Relaxed point defects in RuBiS (Pbca)

Each is one defect in a periodic cell, named by the atoms that it adds and removes. Nearby atoms may have rearranged, and its site needn't be the most stable one. Unless it was free, the lattice is the bulk crystal's, which may come from another functional.

One Bi vacancy (Bi31Ru32S32, charge +1, atomic moments summing to 1.7 μB), loosely relaxed in r2SCAN:
95
Lattice="0 0 -12.5799 11.8571 0 -6.2899 0 -12.5231 -6.2899" pbc="T T T"
Ru 10.677 -9.281 -22.758
Bi 9.722 -11.74 -22.057
S 6.733 -11.658 -20.564
S 11.121 -8.554 -20.528
Ru 7.101 -9.509 -19.617
Ru 10.679 -6.349 -19.592
Bi 9.737 -10.178 -18.924
Bi 8.042 -7.049 -18.889
Bi 9.714 -3.899 -18.902
Bi 3.816 -11.735 -18.839
Ru 1.176 -12.412 -18.142
Ru 4.764 -9.273 -18.12
S 6.74 -10.259 -17.417
S 10.999 -7.093 -17.408
S 6.723 -3.995 -17.408
S 11.057 -0.869 -17.421
S 0.8 -10.26 -17.197
S 5.111 -7.127 -17.166
Ru 7.091 -12.409 -16.469
Ru 10.691 -9.286 -16.492
Ru 7.09 -6.146 -16.455
Ru 10.687 -3.043 -16.473
Bi 8.055 -2.348 -15.752
Bi 9.701 -11.755 -15.746
Bi 3.808 -10.17 -15.688
Bi 8.04 -8.617 -15.749
Bi 2.138 -7.084 -15.653
Bi 9.705 -5.473 -15.717
Bi 3.803 -3.924 -15.693
Ru 1.174 -9.567 -15.053
Ru 4.749 -6.383 -14.971
Ru 4.755 -0.114 -14.989
S 6.736 -11.658 -14.271
S 11.072 -8.527 -14.282
S 6.729 -5.409 -14.256
S 11.057 -2.287 -14.273
S 0.777 -11.679 -14.089
S 0.786 -5.374 -14.051
S 5.079 -8.539 -13.994
S 5.123 -2.28 -14.04
Ru 7.118 -9.517 -13.334
Ru 10.693 -6.387 -13.315
Ru 7.1 -3.257 -13.32
Ru 10.679 -0.126 -13.335
Bi 3.804 -11.657 -12.566
Bi 9.739 -10.169 -12.609
Bi 8.055 -7.057 -12.597
Bi 9.731 -3.925 -12.603
Bi 2.146 -2.349 -12.574
Bi 8.044 -0.789 -12.613
Bi 3.77 -5.523 -12.548
Ru 1.156 -12.296 -11.839
Ru 4.843 -9.26 -11.764
Ru 1.077 -6.039 -11.842
Ru 4.755 -3.039 -11.84
S 11.039 -0.869 -11.151
S 6.76 -10.255 -11.119
S 11.061 -7.127 -11.111
S 6.736 -4 -11.119
S 5.133 -7.137 -10.857
S 0.816 -4.007 -10.882
S 5.118 -0.877 -10.89
S 0.698 -10.384 -10.783
Ru 7.099 -12.405 -10.178
Ru 7.102 -6.14 -10.164
Ru 10.686 -3.01 -10.179
Bi 8.079 -8.602 -9.457
Bi 2.149 -7.039 -9.476
Bi 9.732 -5.476 -9.461
Bi 8.052 -2.351 -9.464
Bi 3.827 -10.176 -9.417
Bi 3.815 -3.921 -9.402
Bi 2.137 -0.803 -9.424
Ru 1.201 -9.505 -8.767
Ru 4.765 -6.379 -8.679
Ru 1.181 -3.259 -8.707
Ru 4.754 -0.114 -8.694
S 6.74 -5.392 -7.97
S 11.061 -2.263 -7.984
S 0.818 -11.659 -7.737
S 5.124 -8.529 -7.739
S 0.818 -5.43 -7.749
S 5.119 -2.261 -7.746
Ru 7.093 -3.243 -7.03
Ru 10.691 -0.106 -7.045
Bi 2.134 -8.603 -6.27
Bi 3.805 -5.473 -6.253
Bi 2.13 -2.331 -6.265
Bi 8.052 -0.783 -6.316
Ru 1.182 -6.151 -5.54
Ru 4.752 -3 -5.545
S 0.804 -3.99 -4.616
S 5.105 -0.846 -4.613
Bi 2.138 -0.776 -3.132
Ru 1.181 -3.231 -2.43

One Bi vacancy (Bi31Ru32S32, charge +3), loosely relaxed in r2SCAN:
95
Lattice="0 0 -12.5799 11.8571 0 -6.2899 0 -12.5231 -6.2899" pbc="T T T"
Ru 10.686 -9.272 -22.733
Bi 9.712 -11.744 -22.058
S 6.727 -11.658 -20.565
S 11.075 -8.541 -20.55
Ru 7.095 -9.512 -19.613
Ru 10.702 -6.366 -19.593
Bi 9.73 -10.182 -18.92
Bi 8.042 -7.045 -18.89
Bi 9.717 -3.897 -18.908
Bi 3.814 -11.739 -18.836
Ru 1.168 -12.401 -18.124
Ru 4.763 -9.275 -18.116
S 6.741 -10.26 -17.415
S 10.996 -7.093 -17.405
S 6.725 -3.999 -17.411
S 11.051 -0.871 -17.418
S 0.803 -10.262 -17.173
S 5.109 -7.13 -17.167
Ru 7.091 -12.408 -16.467
Ru 10.698 -9.284 -16.491
Ru 7.078 -6.147 -16.45
Ru 10.687 -3.043 -16.473
Bi 8.058 -8.614 -15.763
Bi 8.055 -2.348 -15.754
Bi 9.705 -11.762 -15.747
Bi 3.809 -10.182 -15.687
Bi 2.128 -7.073 -15.673
Bi 9.701 -5.468 -15.718
Bi 3.802 -3.924 -15.693
Ru 1.171 -9.56 -15.034
Ru 4.745 -6.397 -14.965
Ru 4.755 -0.118 -14.99
S 6.741 -11.663 -14.27
S 11.078 -8.528 -14.282
S 6.726 -5.406 -14.255
S 11.055 -2.285 -14.274
S 0.765 -11.701 -14.107
S 0.799 -5.367 -14.052
S 5.115 -8.545 -14.016
S 5.119 -2.283 -14.038
Ru 7.101 -9.508 -13.335
Ru 10.701 -6.388 -13.318
Ru 7.095 -3.258 -13.324
Ru 10.676 -0.126 -13.338
Bi 3.814 -11.683 -12.564
Bi 9.746 -10.164 -12.61
Bi 8.064 -7.049 -12.604
Bi 9.731 -3.922 -12.605
Bi 2.144 -2.346 -12.576
Bi 8.039 -0.793 -12.616
Bi 3.764 -5.519 -12.544
Ru 1.155 -12.277 -11.85
Ru 4.835 -9.251 -11.759
Ru 1.076 -6.036 -11.841
Ru 4.759 -3.042 -11.838
S 11.043 -0.868 -11.159
S 6.746 -10.261 -11.139
S 11.062 -7.12 -11.114
S 6.74 -4.001 -11.122
S 0.814 -4.004 -10.878
S 5.121 -0.878 -10.889
S 0.696 -10.377 -10.782
S 5.148 -7.141 -10.843
Ru 7.078 -12.395 -10.187
Ru 7.112 -6.138 -10.167
Ru 10.689 -3.003 -10.182
Bi 8.06 -8.603 -9.46
Bi 2.145 -7.033 -9.47
Bi 9.742 -5.47 -9.458
Bi 8.052 -2.351 -9.464
Bi 3.832 -10.184 -9.403
Bi 3.818 -3.926 -9.4
Bi 2.148 -0.814 -9.426
Ru 1.207 -9.504 -8.763
Ru 4.777 -6.388 -8.677
Ru 1.178 -3.259 -8.706
Ru 4.759 -0.123 -8.69
S 6.745 -5.389 -7.975
S 11.063 -2.257 -7.987
S 0.818 -11.657 -7.726
S 5.125 -8.524 -7.728
S 0.816 -5.42 -7.749
S 5.12 -2.266 -7.745
Ru 7.094 -3.25 -7.032
Ru 10.693 -0.108 -7.038
Bi 2.141 -8.592 -6.266
Bi 3.805 -5.473 -6.256
Bi 2.129 -2.331 -6.268
Bi 8.052 -0.787 -6.316
Ru 1.181 -6.146 -5.543
Ru 4.755 -3.003 -5.546
S 0.805 -3.985 -4.618
S 5.094 -0.865 -4.604
Bi 2.133 -0.771 -3.131
Ru 1.178 -3.226 -2.434

One Bi vacancy (Bi31Ru32S32, charge -1, atomic moments summing to 1.7 μB), loosely relaxed in r2SCAN:
95
Lattice="0 0 -12.5799 11.8571 0 -6.2899 0 -12.5231 -6.2899" pbc="T T T"
Ru 10.669 -9.285 -22.752
Bi 9.728 -11.744 -22.039
S 6.732 -11.661 -20.557
S 11.119 -8.559 -20.518
Ru 7.102 -9.511 -19.608
Ru 10.682 -6.355 -19.587
Bi 9.759 -10.183 -18.888
Bi 8.05 -7.056 -18.881
Bi 9.715 -3.906 -18.899
Bi 3.804 -11.733 -18.844
Ru 1.172 -12.411 -18.145
Ru 4.758 -9.279 -18.12
S 6.739 -10.256 -17.407
S 11.031 -7.111 -17.395
S 6.725 -3.991 -17.406
S 11.055 -0.871 -17.416
S 0.798 -10.26 -17.193
S 5.112 -7.13 -17.166
Ru 7.095 -12.412 -16.465
Ru 10.685 -9.274 -16.457
Ru 7.089 -6.149 -16.454
Ru 10.684 -3.048 -16.473
Bi 9.734 -11.726 -15.758
Bi 8.058 -2.349 -15.75
Bi 3.801 -10.175 -15.684
Bi 8.055 -8.61 -15.747
Bi 2.137 -7.092 -15.66
Bi 9.716 -5.487 -15.727
Bi 3.797 -3.921 -15.702
Ru 1.17 -9.564 -15.046
Ru 4.745 -6.38 -14.973
Ru 4.753 -0.115 -14.988
S 6.734 -11.658 -14.267
S 11.062 -8.548 -14.266
S 6.728 -5.409 -14.256
S 11.064 -2.293 -14.267
S 0.796 -11.681 -14.062
S 0.788 -5.379 -14.06
S 5.074 -8.541 -13.994
S 5.122 -2.277 -14.043
Ru 7.115 -9.513 -13.328
Ru 10.684 -6.389 -13.311
Ru 7.1 -3.253 -13.319
Ru 10.679 -0.132 -13.325
Bi 3.765 -11.655 -12.554
Bi 9.733 -10.182 -12.601
Bi 8.052 -7.058 -12.594
Bi 3.767 -5.516 -12.551
Bi 9.733 -3.926 -12.601
Bi 2.145 -2.341 -12.581
Bi 8.052 -0.791 -12.604
Ru 1.089 -6.033 -11.854
Ru 1.163 -12.382 -11.847
Ru 4.834 -9.264 -11.76
Ru 4.753 -3.037 -11.842
S 6.75 -10.256 -11.113
S 11.06 -7.131 -11.108
S 6.734 -3.999 -11.116
S 11.061 -0.847 -11.118
S 0.872 -10.133 -11.002
S 5.126 -7.138 -10.861
S 0.82 -4.007 -10.889
S 5.116 -0.87 -10.89
Ru 7.099 -12.409 -10.171
Ru 7.102 -6.144 -10.16
Ru 10.679 -3.018 -10.17
Bi 2.125 -7.074 -9.486
Bi 9.734 -5.48 -9.458
Bi 8.057 -2.346 -9.463
Bi 3.796 -10.178 -9.421
Bi 8.075 -8.608 -9.45
Bi 3.807 -3.93 -9.404
Bi 2.126 -0.797 -9.419
Ru 1.171 -9.508 -8.725
Ru 4.76 -6.38 -8.681
Ru 1.183 -3.272 -8.719
Ru 4.753 -0.112 -8.691
S 6.739 -5.399 -7.965
S 11.061 -2.268 -7.981
S 0.795 -11.653 -7.765
S 0.816 -5.441 -7.753
S 5.118 -8.534 -7.738
S 5.115 -2.262 -7.748
Ru 7.096 -3.244 -7.03
Ru 10.68 -0.121 -7.035
Bi 2.121 -8.61 -6.281
Bi 3.797 -5.476 -6.255
Bi 2.128 -2.322 -6.279
Bi 8.049 -0.783 -6.314
Ru 4.752 -3.013 -5.553
Ru 1.181 -6.158 -5.537
S 0.801 -3.986 -4.622
S 5.1 -0.841 -4.618
Bi 2.121 -0.766 -3.144
Ru 1.181 -3.231 -2.43

One Bi vacancy (Bi31Ru32S32, charge -3, atomic moments summing to 1.7 μB), loosely relaxed in r2SCAN:
95
Lattice="0 0 -12.5799 11.8571 0 -6.2899 0 -12.5231 -6.2899" pbc="T T T"
Ru 10.652 -9.278 -22.783
Bi 9.733 -11.73 -22.038
S 6.732 -11.661 -20.554
S 11.16 -8.564 -20.505
Ru 7.1 -9.509 -19.608
Ru 10.656 -6.365 -19.61
Bi 9.765 -10.168 -18.897
Bi 8.054 -7.06 -18.887
Bi 9.72 -3.918 -18.888
Bi 3.799 -11.735 -18.845
Ru 1.179 -12.403 -18.144
Ru 4.754 -9.283 -18.123
S 6.735 -10.255 -17.402
S 11.064 -7.126 -17.417
S 6.721 -3.989 -17.399
S 11.062 -0.856 -17.409
S 0.789 -10.249 -17.202
S 5.11 -7.131 -17.173
Ru 7.101 -12.413 -16.463
Ru 10.679 -9.277 -16.457
Ru 7.099 -6.15 -16.46
Ru 10.677 -3.014 -16.457
Bi 9.738 -11.729 -15.753
Bi 9.733 -5.486 -15.75
Bi 3.775 -10.172 -15.673
Bi 8.055 -8.609 -15.744
Bi 3.787 -3.931 -15.699
Bi 8.056 -2.344 -15.749
Bi 2.13 -7.109 -15.626
Ru 1.169 -9.583 -15.08
Ru 4.755 -6.376 -14.984
Ru 4.753 -0.116 -14.987
S 6.735 -11.653 -14.265
S 11.061 -8.541 -14.271
S 6.734 -5.408 -14.259
S 11.063 -2.277 -14.258
S 0.815 -11.645 -14.04
S 5.08 -8.537 -14.002
S 0.783 -5.39 -14.042
S 5.116 -2.281 -14.041
Ru 7.122 -9.508 -13.323
Ru 10.693 -6.379 -13.322
Ru 7.101 -3.251 -13.319
Ru 10.684 -0.117 -13.323
Bi 3.747 -11.644 -12.57
Bi 9.73 -10.179 -12.608
Bi 8.066 -7.055 -12.597
Bi 3.754 -5.545 -12.558
Bi 9.734 -3.924 -12.606
Bi 2.124 -2.349 -12.552
Bi 8.059 -0.789 -12.603
Ru 1.111 -6.062 -11.856
Ru 1.168 -12.402 -11.83
Ru 4.829 -9.264 -11.768
Ru 4.75 -3.041 -11.842
S 6.746 -10.245 -11.105
S 11.065 -7.127 -11.115
S 6.73 -3.997 -11.116
S 11.061 -0.848 -11.112
S 0.864 -10.154 -10.986
S 5.14 -7.143 -10.868
S 0.794 -3.997 -10.892
S 5.118 -0.869 -10.893
Ru 7.102 -12.404 -10.169
Ru 7.109 -6.141 -10.164
Ru 10.674 -3.021 -10.17
Bi 2.134 -7.097 -9.519
Bi 9.735 -5.484 -9.459
Bi 8.055 -2.351 -9.458
Bi 3.792 -10.184 -9.429
Bi 8.086 -8.599 -9.439
Bi 3.788 -3.934 -9.412
Bi 2.122 -0.782 -9.405
Ru 1.164 -9.515 -8.718
Ru 4.759 -6.385 -8.688
Ru 1.181 -3.241 -8.707
Ru 4.756 -0.108 -8.698
S 6.736 -5.399 -7.967
S 11.053 -2.271 -7.973
S 0.797 -11.653 -7.763
S 0.83 -5.436 -7.767
S 5.11 -2.266 -7.75
S 5.114 -8.539 -7.743
Ru 7.094 -3.242 -7.023
Ru 10.679 -0.116 -7.031
Bi 2.119 -8.61 -6.283
Bi 3.796 -5.478 -6.264
Bi 2.125 -2.331 -6.272
Bi 8.052 -0.785 -6.313
Ru 4.746 -3.018 -5.552
Ru 1.187 -6.156 -5.54
S 0.801 -3.993 -4.61
S 5.101 -0.836 -4.623
Bi 2.12 -0.777 -3.128
Ru 1.172 -3.238 -2.415

One Bi vacancy (Bi31Ru32S32, charge -5), relaxed in r2SCAN:
95
Lattice="0 0 -12.5799 11.8571 0 -6.2899 0 -12.5231 -6.2899" pbc="T T T"
Ru 10.651 -9.278 -22.796
Bi 9.738 -11.728 -22.036
S 6.734 -11.662 -20.551
S 11.163 -8.561 -20.514
Ru 7.105 -9.509 -19.608
Ru 10.65 -6.378 -19.634
Bi 9.766 -10.157 -18.894
Bi 8.059 -7.065 -18.886
Bi 9.723 -3.925 -18.879
Bi 3.796 -11.732 -18.843
Ru 1.179 -12.409 -18.153
Ru 4.75 -9.281 -18.121
S 6.732 -10.252 -17.403
S 11.102 -7.132 -17.433
S 6.717 -3.987 -17.397
S 11.063 -0.855 -17.407
S 0.789 -10.249 -17.214
S 5.111 -7.13 -17.176
Ru 7.095 -12.414 -16.464
Ru 10.677 -9.274 -16.451
Ru 7.104 -6.145 -16.463
Ru 10.69 -3 -16.443
Bi 9.728 -11.727 -15.756
Bi 9.735 -5.492 -15.768
Bi 3.776 -10.157 -15.666
Bi 8.049 -8.604 -15.743
Bi 3.784 -3.933 -15.695
Bi 8.061 -2.357 -15.745
Bi 2.126 -7.103 -15.623
Ru 1.166 -9.583 -15.101
Ru 4.757 -6.373 -14.996
Ru 4.751 -0.11 -14.984
S 6.728 -11.656 -14.266
S 11.058 -8.532 -14.268
S 6.728 -5.409 -14.258
S 11.066 -2.262 -14.25
S 0.82 -11.628 -14.036
S 5.047 -8.53 -13.964
S 0.788 -5.386 -14.017
S 5.12 -2.279 -14.045
Ru 7.141 -9.526 -13.335
Ru 10.68 -6.373 -13.324
Ru 7.103 -3.25 -13.314
Ru 10.685 -0.105 -13.316
Bi 3.753 -11.608 -12.553
Bi 9.729 -10.181 -12.613
Bi 8.052 -7.061 -12.595
Bi 3.75 -5.56 -12.554
Bi 9.733 -3.925 -12.611
Bi 2.128 -2.349 -12.554
Bi 8.063 -0.787 -12.599
Ru 1.172 -12.405 -11.821
Ru 1.109 -6.019 -11.832
Ru 4.75 -3.045 -11.849
Ru 4.884 -9.277 -11.746
S 6.771 -10.262 -11.102
S 11.058 -7.127 -11.12
S 6.723 -4.007 -11.116
S 11.062 -0.846 -11.108
S 0.864 -10.169 -10.973
S 5.123 -7.159 -10.868
S 0.789 -3.982 -10.891
S 5.11 -0.871 -10.889
Ru 7.119 -12.416 -10.154
Ru 7.102 -6.147 -10.161
Ru 10.669 -3.024 -10.173
Bi 2.146 -7.13 -9.562
Bi 3.789 -10.173 -9.452
Bi 9.725 -5.483 -9.462
Bi 8.051 -2.352 -9.462
Bi 8.087 -8.607 -9.443
Bi 3.782 -3.937 -9.423
Bi 2.119 -0.771 -9.404
Ru 1.152 -9.524 -8.711
Ru 4.747 -6.385 -8.683
Ru 1.185 -3.227 -8.699
Ru 4.747 -0.107 -8.693
S 6.731 -5.408 -7.962
S 11.051 -2.277 -7.972
S 0.794 -11.658 -7.768
S 0.829 -5.446 -7.78
S 5.112 -2.271 -7.751
S 5.112 -8.545 -7.747
Ru 7.101 -3.244 -7.023
Ru 10.675 -0.12 -7.035
Bi 2.116 -8.605 -6.291
Bi 3.792 -5.475 -6.265
Bi 2.13 -2.325 -6.267
Bi 8.05 -0.787 -6.309
Ru 4.741 -3.016 -5.552
Ru 1.181 -6.158 -5.546
S 0.801 -3.996 -4.613
S 5.109 -0.83 -4.619
Bi 2.125 -0.781 -3.129
Ru 1.171 -3.238 -2.415

One Bi vacancy (Bi31Ru32S32, charge +2, atomic moments summing to 0.9 μB), loosely relaxed in r2SCAN:
95
Lattice="0 0 -12.5799 11.8571 0 -6.2899 0 -12.5231 -6.2899" pbc="T T T"
Ru 10.675 -9.279 -22.756
Bi 9.719 -11.739 -22.06
S 6.729 -11.654 -20.565
S 11.12 -8.547 -20.53
Ru 7.096 -9.506 -19.616
Ru 10.677 -6.346 -19.591
Bi 9.741 -10.173 -18.927
Bi 8.039 -7.042 -18.888
Bi 9.719 -3.894 -18.9
Bi 3.812 -11.739 -18.838
Ru 1.171 -12.41 -18.138
Ru 4.763 -9.276 -18.12
S 6.741 -10.259 -17.416
S 10.995 -7.095 -17.41
S 6.725 -3.999 -17.409
S 11.053 -0.872 -17.421
S 0.797 -10.261 -17.195
S 5.105 -7.131 -17.165
Ru 7.093 -12.406 -16.466
Ru 10.696 -9.286 -16.492
Ru 10.691 -3.043 -16.47
Ru 7.079 -6.147 -16.448
Bi 8.057 -8.614 -15.761
Bi 8.06 -2.344 -15.756
Bi 9.705 -11.757 -15.746
Bi 3.799 -10.181 -15.686
Bi 9.704 -5.471 -15.721
Bi 3.801 -3.929 -15.693
Bi 2.133 -7.085 -15.649
Ru 1.171 -9.567 -15.049
Ru 4.75 -6.396 -14.964
Ru 4.755 -0.116 -14.992
S 6.737 -11.659 -14.269
S 11.077 -8.53 -14.284
S 6.729 -5.406 -14.251
S 11.061 -2.283 -14.272
S 0.776 -11.677 -14.087
S 5.117 -8.544 -14.021
S 0.785 -5.373 -14.048
S 5.122 -2.282 -14.042
Ru 7.104 -9.504 -13.329
Ru 10.7 -6.389 -13.32
Ru 7.1 -3.253 -13.325
Ru 10.679 -0.123 -13.335
Bi 3.807 -11.679 -12.569
Bi 9.743 -10.167 -12.612
Bi 8.065 -7.049 -12.6
Bi 9.732 -3.923 -12.607
Bi 2.141 -2.35 -12.574
Bi 8.043 -0.787 -12.614
Bi 3.76 -5.518 -12.545
Ru 1.156 -12.294 -11.84
Ru 4.833 -9.251 -11.763
Ru 1.076 -6.041 -11.84
Ru 4.758 -3.037 -11.84
S 11.04 -0.868 -11.153
S 6.749 -10.252 -11.131
S 11.063 -7.127 -11.114
S 6.739 -3.996 -11.123
S 0.819 -4.009 -10.881
S 5.119 -0.875 -10.89
S 0.697 -10.385 -10.782
S 5.147 -7.14 -10.846
Ru 7.08 -12.393 -10.187
Ru 7.107 -6.134 -10.167
Ru 10.687 -3.007 -10.182
Bi 8.08 -8.592 -9.451
Bi 2.144 -7.037 -9.471
Bi 9.739 -5.475 -9.461
Bi 8.053 -2.351 -9.463
Bi 3.833 -10.184 -9.408
Bi 3.817 -3.922 -9.403
Bi 2.136 -0.803 -9.423
Ru 1.207 -9.507 -8.767
Ru 4.77 -6.386 -8.679
Ru 1.183 -3.26 -8.704
Ru 4.758 -0.119 -8.693
S 6.74 -5.388 -7.974
S 11.06 -2.261 -7.987
S 0.817 -11.661 -7.733
S 5.124 -8.525 -7.731
S 0.817 -5.423 -7.746
S 5.119 -2.265 -7.746
Ru 7.093 -3.249 -7.03
Ru 10.688 -0.107 -7.043
Bi 2.135 -8.604 -6.266
Bi 3.802 -5.477 -6.254
Bi 2.127 -2.333 -6.263
Bi 8.051 -0.785 -6.317
Ru 1.182 -6.151 -5.541
Ru 4.752 -3.008 -5.545
S 0.804 -3.991 -4.615
S 5.094 -0.86 -4.61
Bi 2.134 -0.776 -3.128
Ru 1.177 -3.233 -2.43

One Bi vacancy (Bi31Ru32S32, charge -2, atomic moments summing to 0.9 μB), loosely relaxed in r2SCAN:
95
Lattice="0 0 -12.5799 11.8571 0 -6.2899 0 -12.5231 -6.2899" pbc="T T T"
Ru 10.658 -9.282 -22.771
Bi 9.733 -11.737 -22.038
S 6.732 -11.658 -20.557
S 11.162 -8.567 -20.496
Ru 7.099 -9.509 -19.607
Ru 10.665 -6.35 -19.592
Bi 9.763 -10.175 -18.895
Bi 8.049 -7.057 -18.884
Bi 9.715 -3.909 -18.896
Bi 3.802 -11.732 -18.845
Ru 1.175 -12.412 -18.145
Ru 4.755 -9.279 -18.12
S 6.735 -10.256 -17.403
S 11.033 -7.115 -17.401
S 6.724 -3.99 -17.404
S 11.057 -0.867 -17.416
S 0.795 -10.257 -17.195
S 5.11 -7.13 -17.166
Ru 7.098 -12.412 -16.465
Ru 10.682 -9.275 -16.457
Ru 7.095 -6.149 -16.456
Ru 10.683 -3.043 -16.474
Bi 9.735 -11.727 -15.757
Bi 8.06 -2.345 -15.751
Bi 3.783 -10.174 -15.672
Bi 8.052 -8.611 -15.744
Bi 9.722 -5.486 -15.731
Bi 3.794 -3.925 -15.703
Bi 2.138 -7.114 -15.634
Ru 1.172 -9.583 -15.067
Ru 4.751 -6.376 -14.975
Ru 4.753 -0.112 -14.99
S 6.732 -11.652 -14.268
S 11.058 -8.547 -14.267
S 6.733 -5.406 -14.257
S 11.067 -2.288 -14.269
S 0.778 -5.384 -14.058
S 0.813 -11.655 -14.047
S 5.078 -8.537 -13.999
S 5.119 -2.275 -14.045
Ru 7.12 -9.51 -13.322
Ru 10.686 -6.384 -13.313
Ru 7.101 -3.248 -13.32
Ru 10.685 -0.125 -13.327
Bi 3.748 -11.639 -12.568
Bi 9.731 -10.184 -12.601
Bi 8.058 -7.059 -12.594
Bi 3.767 -5.518 -12.557
Bi 9.733 -3.923 -12.604
Bi 2.139 -2.346 -12.575
Bi 8.059 -0.787 -12.606
Ru 1.099 -6.057 -11.859
Ru 1.165 -12.399 -11.837
Ru 4.828 -9.259 -11.767
Ru 4.751 -3.035 -11.844
S 6.745 -10.247 -11.106
S 11.062 -7.131 -11.107
S 6.732 -3.995 -11.117
S 11.06 -0.848 -11.116
S 0.866 -10.152 -10.989
S 5.129 -7.136 -10.867
S 0.814 -4.022 -10.894
S 5.117 -0.867 -10.893
Ru 7.101 -12.406 -10.171
Ru 7.104 -6.14 -10.163
Ru 10.677 -3.019 -10.17
Bi 2.13 -7.083 -9.486
Bi 9.732 -5.482 -9.459
Bi 8.057 -2.347 -9.462
Bi 3.793 -10.178 -9.427
Bi 8.085 -8.602 -9.439
Bi 3.804 -3.928 -9.406
Bi 2.122 -0.792 -9.411
Ru 1.164 -9.512 -8.721
Ru 4.758 -6.38 -8.686
Ru 1.183 -3.273 -8.723
Ru 4.755 -0.111 -8.697
S 6.736 -5.398 -7.967
S 11.057 -2.27 -7.979
S 0.796 -11.653 -7.764
S 0.821 -5.442 -7.751
S 5.114 -8.535 -7.74
S 5.115 -2.261 -7.748
Ru 7.096 -3.241 -7.027
Ru 10.679 -0.12 -7.036
Bi 2.119 -8.614 -6.281
Bi 3.795 -5.479 -6.256
Bi 2.128 -2.327 -6.279
Bi 8.049 -0.78 -6.317
Ru 4.75 -3.016 -5.554
Ru 1.185 -6.161 -5.533
S 0.801 -3.991 -4.618
S 5.1 -0.835 -4.625
Bi 2.121 -0.771 -3.137
Ru 1.179 -3.235 -2.424

One Bi vacancy (Bi31Ru32S32, charge -4, atomic moments summing to 0.9 μB), loosely relaxed in r2SCAN:
95
Lattice="0 0 -12.5799 11.8571 0 -6.2899 0 -12.5231 -6.2899" pbc="T T T"
Ru 10.653 -9.278 -22.789
Bi 9.736 -11.731 -22.037
S 6.732 -11.658 -20.554
S 11.167 -8.565 -20.501
Ru 7.101 -9.509 -19.608
Ru 10.655 -6.364 -19.608
Bi 9.763 -10.165 -18.896
Bi 8.051 -7.06 -18.887
Bi 9.721 -3.917 -18.89
Bi 3.798 -11.728 -18.843
Ru 1.177 -12.409 -18.153
Ru 4.754 -9.279 -18.117
S 6.733 -10.257 -17.404
S 11.064 -7.124 -17.414
S 6.725 -3.989 -17.402
S 11.059 -0.855 -17.415
S 0.79 -10.249 -17.211
S 5.11 -7.129 -17.167
Ru 7.096 -12.418 -16.466
Ru 10.677 -9.276 -16.456
Ru 7.102 -6.148 -16.459
Ru 10.678 -3.015 -16.459
Bi 9.729 -11.724 -15.759
Bi 3.776 -10.159 -15.663
Bi 8.046 -8.61 -15.745
Bi 9.732 -5.485 -15.748
Bi 3.792 -3.928 -15.697
Bi 8.057 -2.351 -15.745
Bi 2.134 -7.117 -15.628
Ru 1.165 -9.585 -15.095
Ru 4.761 -6.369 -14.98
Ru 4.75 -0.108 -14.986
S 6.729 -11.652 -14.268
S 11.055 -8.542 -14.266
S 6.737 -5.405 -14.257
S 11.066 -2.272 -14.261
S 0.821 -11.633 -14.039
S 5.045 -8.53 -13.963
S 0.784 -5.393 -14.046
S 5.119 -2.273 -14.042
Ru 7.141 -9.523 -13.333
Ru 10.679 -6.381 -13.32
Ru 7.104 -3.245 -13.312
Ru 10.686 -0.113 -13.323
Bi 3.751 -11.606 -12.557
Bi 9.73 -10.186 -12.605
Bi 8.052 -7.063 -12.592
Bi 3.767 -5.543 -12.553
Bi 9.734 -3.925 -12.609
Bi 2.129 -2.349 -12.558
Bi 8.062 -0.781 -12.604
Ru 1.108 -6.06 -11.858
Ru 1.17 -12.401 -11.824
Ru 4.75 -3.041 -11.847
Ru 4.882 -9.275 -11.747
S 6.77 -10.261 -11.102
S 11.056 -7.128 -11.115
S 6.725 -4.007 -11.116
S 11.061 -0.844 -11.111
S 0.866 -10.16 -10.98
S 5.117 -7.158 -10.867
S 0.796 -3.994 -10.893
S 5.111 -0.869 -10.891
Ru 7.113 -12.417 -10.158
Ru 7.101 -6.148 -10.159
Ru 10.675 -3.022 -10.175
Bi 3.79 -10.168 -9.451
Bi 2.141 -7.113 -9.532
Bi 9.726 -5.483 -9.46
Bi 8.055 -2.352 -9.464
Bi 8.088 -8.611 -9.443
Bi 3.789 -3.931 -9.413
Bi 2.117 -0.775 -9.407
Ru 1.156 -9.519 -8.716
Ru 4.748 -6.38 -8.681
Ru 1.184 -3.245 -8.705
Ru 4.749 -0.105 -8.695
S 6.732 -5.403 -7.964
S 11.059 -2.279 -7.977
S 0.792 -11.658 -7.77
S 0.824 -5.447 -7.771
S 5.11 -8.54 -7.743
S 5.114 -2.262 -7.749
Ru 7.1 -3.239 -7.027
Ru 10.674 -0.125 -7.043
Bi 2.116 -8.612 -6.29
Bi 3.792 -5.477 -6.259
Bi 2.133 -2.319 -6.273
Bi 8.048 -0.78 -6.312
Ru 4.751 -3.017 -5.552
Ru 1.181 -6.161 -5.541
S 0.804 -3.993 -4.618
S 5.105 -0.831 -4.622
Bi 2.123 -0.778 -3.133
Ru 1.179 -3.241 -2.421
